Relaxed point defects in GaAlSb2 (I-42d)

Each is one defect in a periodic cell, named by the atoms that it adds and removes. Nearby atoms may have rearranged, and its site needn't be the most stable one. Unless it was free, the lattice is the bulk crystal's, which may come from another functional.

One interstitial H atom (Al12Ga12HSb24, charge -1), loosely relaxed in r2SCAN+rVV10:
49
Lattice="3.0706 -9.2117 -6.1138 3.0706 9.2117 -6.1138 9.2117 -3.0706 6.1138" pbc="T T T"
Ga 6.171 -3.027 -9.148
Sb 4.684 1.477 -7.674
Sb 4.6 -4.542 -7.64
Sb 7.77 -1.6 -7.613
Ga 3.14 2.972 -6.16
Al 6.105 -6.141 -6.136
Ga 9.325 -3.182 -6.149
Al 6.191 -0.063 -6.118
Ga 9.171 3.051 -6.092
Al 6.083 6.094 -6.11
Sb 4.575 -7.706 -4.627
Sb 7.629 -4.561 -4.616
Sb 13.87 -4.579 -4.583
Sb 10.759 -1.559 -4.619
Sb 4.536 -1.518 -4.603
Sb 7.661 1.523 -4.556
Sb 4.563 4.558 -4.555
Al 6.13 -9.224 -3.086
Ga 3.085 -6.159 -3.094
Al 12.285 -3.09 -3.072
Al 6.081 -3.05 -3.081
Ga 3.007 0.01 -3.079
Ga 9.231 -0.027 -3.092
Ga 9.055 -6.098 -3.029
Al 6.193 3.116 -2.999
Ga 9.212 6.142 -2.967
Sb 10.882 -10.619 -1.726
Sb 10.705 -4.635 -1.564
Sb 7.641 -1.515 -1.558
Sb 10.814 1.432 -1.564
Sb 4.552 1.538 -1.579
Sb 7.623 -7.687 -1.497
Sb 4.584 -4.632 -1.533
Sb 1.506 -1.539 -1.536
Sb 7.875 4.453 -1.398
Al 9.262 -9.272 -0.087
Ga 6 -0.059 -0.06
Ga 12.238 -6.144 -0.01
Al 9.156 -3.1 -0.042
Al 9.451 2.671 0.35
Sb 10.742 -1.572 1.443
Sb 10.74 -7.704 1.508
Sb 7.619 -4.602 1.533
Sb 4.579 -1.608 1.537
H 10.239 1.515 1.496
Sb 7.347 1.554 1.499
Al 9.411 0.377 2.645
Al 9.193 -6.154 3.02
Ga 9.144 -3.021 6.012

One interstitial H atom (Al12Ga12HSb24, atomic moments summing to 0.5 μB), loosely relaxed in r2SCAN+rVV10:
49
Lattice="3.0706 -9.2117 -6.1138 3.0706 9.2117 -6.1138 9.2117 -3.0706 6.1138" pbc="T T T"
Ga 6.139 -3.063 -9.158
Al 9.286 -0.051 -9.122
Ga 5.945 3.234 -8.999
Sb 4.591 -4.581 -7.632
Sb 7.657 -1.53 -7.627
Sb 4.526 1.564 -7.561
Al 6.238 -6.1 -6.209
Ga 9.198 -3.053 -6.104
Al 6.132 0.027 -6.104
Al 12.261 0.003 -6.108
Al 6.129 6.176 -6.087
Sb 4.963 -8.007 -4.93
Sb 7.687 -4.593 -4.57
Sb 13.836 -4.591 -4.567
Sb 4.588 -1.522 -4.585
Sb 10.719 -1.523 -4.57
Sb 7.726 1.541 -4.602
Sb 4.582 4.621 -4.574
H 3.755 -6.923 -3.829
Ga 9.224 -6.137 -3.073
Al 6.123 -3.061 -3.055
Al 12.278 -3.052 -3.052
Ga 3.069 0.005 -3.055
Al 6.188 3.089 -3.104
Al 12.252 3.058 -3.091
Ga 9.232 6.121 -3.054
Ga 9.207 0.008 -3.036
Sb 1.532 -1.571 -1.585
Sb 4.67 1.53 -1.594
Sb 10.724 -10.76 -1.504
Sb 7.689 -7.632 -1.527
Sb 4.593 -4.572 -1.486
Sb 10.744 -4.613 -1.531
Sb 7.666 -1.517 -1.52
Sb 10.735 1.537 -1.514
Sb 7.669 4.64 -1.516
Ga 12.267 6.068 -0.079
Ga 6.146 -6.121 -0.012
Ga 12.277 -6.123 0.005
Al 9.207 -3.068 -0.001
Ga 6.131 0.005 0.004
Al 9.204 3.091 0.008
Ga 12.22 0.019 0.062
Sb 10.716 -7.64 1.508
Sb 7.659 -4.602 1.529
Sb 7.663 1.536 1.528
Sb 4.655 -1.556 1.558
Sb 10.721 -1.535 1.57
Al 9.182 0.002 3.084

One interstitial H atom (Al32Ga32HSb64, charge +1), relaxed in r2SCAN+rVV10:
129
Lattice="0 -12.2822 -12.2276 -12.2822 0 -12.2276 12.2822 0 -12.2276" pbc="T T T"
Sb -1.581 -10.769 -32.045
Ga 3.072 -9.235 -30.539
Sb -4.596 -10.761 -29.036
Sb 1.548 -10.751 -29.018
Sb -1.557 -7.678 -29.029
Al -0.006 -9.211 -27.497
Al 6.141 -9.218 -27.506
Ga 3.065 -6.151 -27.511
Sb -7.638 -10.793 -26.026
Sb -1.537 -10.767 -25.979
Sb 4.604 -10.765 -25.981
Sb -4.605 -7.662 -25.98
Sb 1.535 -7.664 -25.98
Sb -1.538 -4.624 -25.978
Al -3.069 -9.213 -24.453
Al 9.186 -9.234 -24.456
Ga 6.134 -6.152 -24.455
Ga -0.002 -6.146 -24.454
Al 3.072 -3.092 -24.453
Al 3.067 -9.218 -24.45
Sb -10.514 -11.001 -23.173
Sb -4.614 -10.755 -22.928
Sb 1.518 -10.752 -22.925
Sb 7.643 -10.753 -22.925
Sb -7.653 -7.675 -22.921
Sb -1.52 -7.679 -22.928
Sb 4.617 -7.681 -22.926
Sb -4.621 -4.611 -22.923
Sb 1.522 -4.616 -22.927
Sb -1.527 -1.546 -22.917
H -11.513 -9.893 -22.191
Ga -6.125 -9.215 -21.404
Ga -0.002 -9.216 -21.401
Ga 6.129 -9.215 -21.394
Al -3.068 -6.145 -21.397
Al 3.068 -6.149 -21.392
Al 9.175 -6.111 -21.377
Ga 0.003 -3.086 -21.403
Ga 6.148 -3.086 -21.384
Al 3.148 -0.079 -21.331
Ga 12.011 -8.939 -21.129
Sb -7.663 -10.721 -19.861
Sb -1.534 -10.735 -19.873
Sb 4.601 -10.737 -19.869
Sb -4.603 -7.695 -19.871
Sb 1.53 -7.698 -19.87
Sb 7.663 -7.695 -19.867
Sb -7.672 -4.597 -19.872
Sb -1.534 -4.594 -19.871
Sb 4.603 -4.596 -19.87
Sb -4.607 -1.56 -19.871
Sb 1.525 -1.567 -19.86
Sb -10.719 -7.641 -19.807
Ga -3.069 -9.219 -18.347
Ga 3.067 -9.215 -18.344
Ga 9.179 -9.201 -18.311
Al -6.14 -6.148 -18.341
Al 0 -6.145 -18.341
Al 6.134 -6.141 -18.332
Al 12.261 -6.11 -18.302
Ga -3.071 -3.079 -18.343
Ga 3.077 -3.08 -18.333
Ga 9.203 -3.072 -18.336
Al 0.018 -0.009 -18.312
Al 6.144 -0.007 -18.33
Sb 1.548 -10.75 -16.82
Sb -4.591 -10.745 -16.815
Sb -7.689 -7.681 -16.811
Sb -1.553 -7.681 -16.819
Sb 4.587 -7.684 -16.814
Sb -10.727 -4.6 -16.804
Sb -4.59 -4.611 -16.815
Sb 1.547 -4.608 -16.815
Sb 7.688 -4.608 -16.811
Sb -7.685 -1.552 -16.825
Sb -1.552 -1.546 -16.813
Sb 4.591 -1.539 -16.81
Al 0.001 -9.214 -15.296
Al 6.158 -9.204 -15.296
Ga -3.068 -6.146 -15.288
Ga 3.075 -6.137 -15.293
Ga 9.205 -6.136 -15.277
Al -6.139 -3.078 -15.283
Al 0.005 -3.073 -15.28
Al 6.14 -3.074 -15.279
Al 12.269 -3.084 -15.291
Ga -3.063 -0.004 -15.283
Ga 3.077 -0.008 -15.275
Ga 9.2 -0.011 -15.294
Sb -1.547 -10.756 -13.773
Sb -4.605 -7.661 -13.76
Sb 1.529 -7.659 -13.768
Sb -7.675 -4.633 -13.763
Sb -1.535 -4.627 -13.761
Sb 4.602 -4.624 -13.756
Sb -10.726 -1.554 -13.79
Sb -4.593 -1.532 -13.763
Sb 1.536 -1.522 -13.753
Sb 7.675 -1.522 -13.755
Al 3.159 -9.172 -12.316
Ga 12.223 -0.082 -12.313
Ga 0.02 -6.122 -12.231
Ga 6.144 -6.135 -12.231
Al -3.062 -3.075 -12.224
Al 3.073 -3.069 -12.227
Al 9.202 -3.077 -12.226
Ga -6.117 -0.008 -12.233
Ga 0.001 -0.002 -12.226
Ga 6.133 -0.008 -12.231
Sb -1.58 -7.622 -10.737
Sb -4.633 -4.602 -10.711
Sb 1.519 -4.596 -10.694
Sb -7.634 -1.562 -10.717
Sb -1.52 -1.536 -10.7
Sb 4.619 -1.537 -10.698
Al 3.072 -6.129 -9.182
Ga -0.004 -3.064 -9.165
Ga 6.138 -3.075 -9.176
Al -3.069 -0.006 -9.165
Al 3.067 -0.004 -9.169
Al 9.189 -0.007 -9.183
Sb -1.539 -4.585 -7.639
Sb -4.609 -1.553 -7.641
Sb 1.533 -1.553 -7.641
Ga 3.068 -3.078 -6.123
Al -0.004 -0.004 -6.114
Al 6.139 -0.004 -6.119
Sb -1.553 -1.539 -4.588
Ga 3.073 -0.009 -3.087
